Relaxed structures from a DFT study of gaseous In(OAc); name: (acetato)indium

They can include metastable forms and fragments. An ion may have rearranged or come apart. Learned potentials proposed many of the starting structures.

The neutral form of In(OAc) (2 C, 3 H, 1 In and 2 O atoms, singlet), relaxed in ωB97X-D3(BJ):
8
pbc="F F F"
In 2.541 1.381 -1.037
O 1.148 -0.472 -0.854
C 0.32 0.185 -0.155
C -0.918 -0.496 0.369
O 0.532 1.402 0.128
H -1.729 0.223 0.475
H -1.204 -1.32 -0.283
H -0.689 -0.902 1.358

The cation of In(OAc) (2 C, 3 H, 1 In and 2 O atoms, charge +1, doublet), relaxed in ωB97X-D3(BJ):
8
pbc="F F F"
In 2.458 1.304 -0.836
O 0.324 1.345 -0.617
C 0.347 0.167 -0.116
C -0.917 -0.498 0.314
O 1.479 -0.415 0.008
H -0.72 -1.515 0.643
H -1.35 0.093 1.125
H -1.621 -0.481 -0.52

The anion of In(OAc) (2 C, 3 H, 1 In and 2 O atoms, charge -1, doublet), relaxed in ωB97X-D3(BJ):
8
pbc="F F F"
In 2.685 1.475 -1.089
O 1.115 -0.494 -0.856
C 0.311 0.184 -0.165
C -0.931 -0.512 0.383
O 0.483 1.398 0.124
H -1.756 0.196 0.474
H -1.211 -1.353 -0.253
H -0.697 -0.895 1.381
